Relaxed surfaces of LiCuIn4 (I422)

Miller indices refer to the conventional cell with roughly a = 6.7 Å, c = 5.5 Å. A slab's termination, or an adsorbate's site, needn't be the most stable one. Unless it was free, the lattice is the bulk crystal's, which may come from another functional.

A (211) slab (5 Cu, 20 In and 5 Li atoms), relaxed in r2SCAN with the first 8 atoms held:
30
Lattice="5.4549 0 0 -1.1789 8.5833 0 0 0 26.1216" pbc="T T F"
Cu 0 2.561 11.097
Li 4.03 0.553 12.406
In 1.38 4.512 12.623
In 1.302 0.978 13.057
In 4.153 6.705 13.065
In 4.075 3.17 13.498
Cu 1.425 7.129 13.715
Li 0 5.122 15.024
Li 4.08 8.449 6.944
In 3.089 4.031 7.552
In 0.048 6.161 7.901
In 2.602 0.395 8.007
In 0.263 2.549 8.151
Cu 2.789 6.562 8.589
Li 1.387 4.569 9.789
In 5.315 0.002 9.935
In 2.737 2.211 10.527
In 4.145 5.004 10.543
In 1.393 7.193 10.908
In 3.952 0.537 15.254
In 1.368 2.647 15.683
In 2.696 5.471 15.657
Cu 4.13 3.112 16.195
In 0.413 7.621 16.406
Cu 3.332 7.509 17.37
In -0.626 5.07 17.967
In -0.153 1.381 18.125
In 2.594 2.955 18.555
Li 2.665 0.132 19.033
In 2.015 5.877 19.03

A (211) slab (10 Cu, 40 In and 10 Li atoms), relaxed in r2SCAN with the first 20 atoms held:
60
Lattice="5.4549 0 0 -2.3578 17.1666 0 0 0 27.4306" pbc="T T F"
In 1.302 0.978 11.748
In 0.123 9.561 11.748
In 4.153 6.705 11.755
In 2.974 15.288 11.755
In 4.075 3.17 12.189
In 2.896 11.754 12.189
Cu 1.425 7.129 12.406
Cu 0.246 15.713 12.406
Li 0 5.122 13.715
Li -1.179 13.705 13.715
In 3.985 0.498 13.932
In 2.806 9.081 13.932
In 1.302 2.69 14.374
In 2.727 5.546 14.366
In 0.123 11.273 14.374
In 1.549 14.13 14.366
In 0.045 7.739 14.807
In -1.134 16.322 14.807
Cu 4.03 3.114 15.024
Cu 2.851 11.698 15.024
In 5.229 0.691 8.195
Li 1.125 4.484 8.18
Li 0.586 13.344 8.171
In -0.973 8.512 8.785
In 3.307 13.247 8.948
In 2.554 2.175 9.119
In 3.91 5.003 9.166
In 1.618 10.736 9.212
Cu 2.187 15.52 9.225
In -0.405 15.959 9.341
In 1.698 7.161 9.442
Cu -0.104 2.733 9.891
Cu -1.023 11.076 9.855
Li 3.985 0.464 10.931
Li 2.872 9.119 11.121
In 1.334 4.624 11.235
In 0.287 13.246 11.157
Li 2.601 1.096 16.408
Li 1.451 9.708 16.362
In -0.065 5.099 16.582
In -1.297 13.74 16.644
In -0.143 1.532 16.927
In 2.758 7.253 16.899
In -1.274 10.097 16.852
In 1.464 15.746 17.07
In 2.657 3.8 17.269
In 1.532 12.37 17.345
Cu 0.026 7.705 17.64
Cu -1.251 16.342 17.57
Li 4.059 5.778 19.169
In 1.117 9.825 19.27
In 2.168 1.294 19.378
In 1.345 6.178 19.439
Li 2.684 14.232 19.367
In -0.705 12.211 19.459
In 3.797 8.678 19.683
In 2.577 17.108 19.848
In -0.364 3.196 19.932
Cu 2.416 3.822 19.883
In -0.069 15.368 19.867

A (110) slab (3 Cu, 12 In and 3 Li atoms), relaxed in r2SCAN with the first 6 atoms held:
18
Lattice="5.4549 0 0 -2.6043 4.7931 0 0 0 26.8379" pbc="T T F"
In -1.302 2.397 11.858
Li 0 0 12.635
Cu 1.425 2.397 12.635
In 2.727 0 13.412
In 0.045 1.595 14.98
In 2.806 3.198 14.98
In 2.727 0 7.515
Li 1.425 2.397 7.599
Cu 0 0 8.17
In -1.302 2.397 8.567
In 1.395 0.848 10.319
In 1.456 3.945 10.319
In 2.727 0 16.651
Cu 0 0 17.276
Li 1.425 2.397 17.355
In -1.302 2.397 18.228
In 1.349 0.741 19.749
In 1.501 4.052 19.749

A (301) slab (12 Cu, 48 In and 12 Li atoms), relaxed in r2SCAN:
72
Lattice="6.6304 0 0 0 17.9963 0 0 0 26.668" pbc="T T F"
Li 3.593 3.612 7.821
In 1.631 17.594 7.799
In 5.12 8.424 7.917
Li 0.198 12.473 7.913
In 5.238 0.601 8.126
In 0.928 2.639 8.092
In 4.265 11.301 8.152
In 2.098 8.905 8.65
In 1.5 5.68 8.723
In 4.648 14.393 8.719
Cu 6.244 16.455 9.255
Cu 3.089 1.409 9.37
In 1.568 14.762 9.362
In 4.546 5.945 9.546
Cu 6.55 10.207 9.5
Li 3.579 16.75 9.858
In 5.271 3.072 10.037
In 1.99 11.892 10.006
Li 0.079 7.617 10.184
In 1.011 0.326 10.76
In 2.233 3.432 10.899
In 4.437 9.269 10.934
In 5.565 12.312 10.903
Cu 0.084 5.085 11.193
Cu 3.401 13.937 11.308
In 2.35 6.702 11.704
In 5.571 15.671 11.728
In 4.43 0.657 11.8
In 1.135 9.59 11.979
Li 0.031 2.413 12.377
Li 3.36 11.371 12.428
In 2.289 16.112 12.608
In 5.629 7.067 12.801
In 1.174 13.181 12.821
In 4.508 4.155 12.89
Cu 0.114 17.864 13.264
Cu 3.429 8.832 13.404
In 1.193 4.544 13.778
In 4.489 13.515 13.847
In 2.314 1.632 13.867
In 5.604 10.584 14.06
Li 0.045 15.324 14.24
Li 3.346 6.287 14.291
In 4.45 17.106 14.689
In 1.115 8.042 14.868
In 2.256 11.025 14.94
In 5.665 1.997 14.964
Cu 0.086 12.759 15.36
Cu 3.399 3.614 15.475
In 1.121 17.427 15.734
In 5.548 5.267 15.769
In 2.249 14.383 15.765
In 4.327 8.373 15.908
Li 3.394 1.082 16.484
In 1.956 5.627 16.631
In 5.305 14.804 16.662
Li 0.263 9.945 16.81
In 1.231 2.754 17.122
Cu 3.234 16.488 17.168
Cu 6.404 7.291 17.297
In 4.883 11.934 17.306
Cu 2.929 10.241 17.413
In 4.815 3.02 17.945
In 1.333 12.303 17.949
In 5.413 17.791 18.018
In 1.923 8.098 18.542
In 0.95 15.395 18.516
In 4.243 6.06 18.576
In 1.805 0.275 18.751
Li 0.278 5.088 18.847
Li 3.513 14.223 18.755
In 4.947 9.102 18.869

A (101) slab (4 Cu, 16 In and 4 Li atoms), relaxed in r2SCAN with the first 12 atoms held:
24
Lattice="5.4549 0 0 -1.4253 5.2654 0 0 0 29.9848" pbc="T T F"
In 2.806 4.806 11.438
Cu 2.851 1.993 11.791
In 0.123 2.685 12.145
In 1.549 0.21 13.572
Li 4.276 0.902 13.925
In 2.896 3.354 14.279
In 0.202 2.625 15.706
Cu -1.179 5.077 16.059
In 2.974 0.503 16.413
In 2.974 3.294 17.84
Li 0.246 3.986 18.193
In 0.291 1.173 18.547
In 0.886 1.608 7.158
Cu 0.031 4.221 7.746
In 2.667 4.797 7.732
In 4.096 2.401 9.287
Li 1.415 3.071 9.676
In 1.498 0.297 10.082
In 3.017 0.388 20.154
Cu 1.602 2.854 20.27
In 4.227 3.434 20.633
In 0.227 1.007 22.013
Li 2.939 1.842 22.821
In 0.935 4.039 22.788

A (312) slab (7 Cu, 28 In and 7 Li atoms), relaxed in r2SCAN with the first 14 atoms held:
42
Lattice="5.4549 0 0 0.2464 13.4097 0 0 0 25.5153" pbc="T T F"
Li 5.455 6.557 11.082
Cu 2.851 13.262 11.082
In 2.727 7.1 11.637
In 5.5 9.336 11.642
In 3.985 2.064 12.197
In 1.302 4.3 12.202
Cu 4.03 4.844 12.758
Li 1.425 11.548 12.758
In 1.224 0.918 13.318
In 4.153 12.092 13.313
In 5.41 7.055 13.873
In 2.727 9.292 13.878
Li 2.604 3.13 14.433
Cu 5.455 9.835 14.433
In 2.828 3.346 7.352
In 0.602 0.618 7.511
Li 2.739 9.73 7.535
Cu 0.102 3.26 8.043
In 3.437 12.562 8.21
In 5.544 10.379 8.475
In 1.318 5.643 8.696
In 4.078 7.622 8.898
Li 4.022 1.566 9.367
Cu 1.401 8.211 9.464
In 4.039 4.405 10.029
In 1.359 2.145 10.179
In 2.766 10.491 10.455
In 5.597 12.758 10.602
In 2.653 5.977 14.779
In 5.313 3.703 14.887
In 3.765 0.755 15.556
In 1.167 12.136 15.63
Cu 1.027 1.49 15.949
Li 4.031 8.121 16.33
In 3.871 10.971 16.474
In 1.312 8.744 16.565
Cu 2.22 6.386 17.319
In 1.987 3.807 17.353
In 4.905 5.713 17.567
In 4.747 2.538 17.981
Li 5.233 13.041 18.124
In 2.181 0.723 18.324
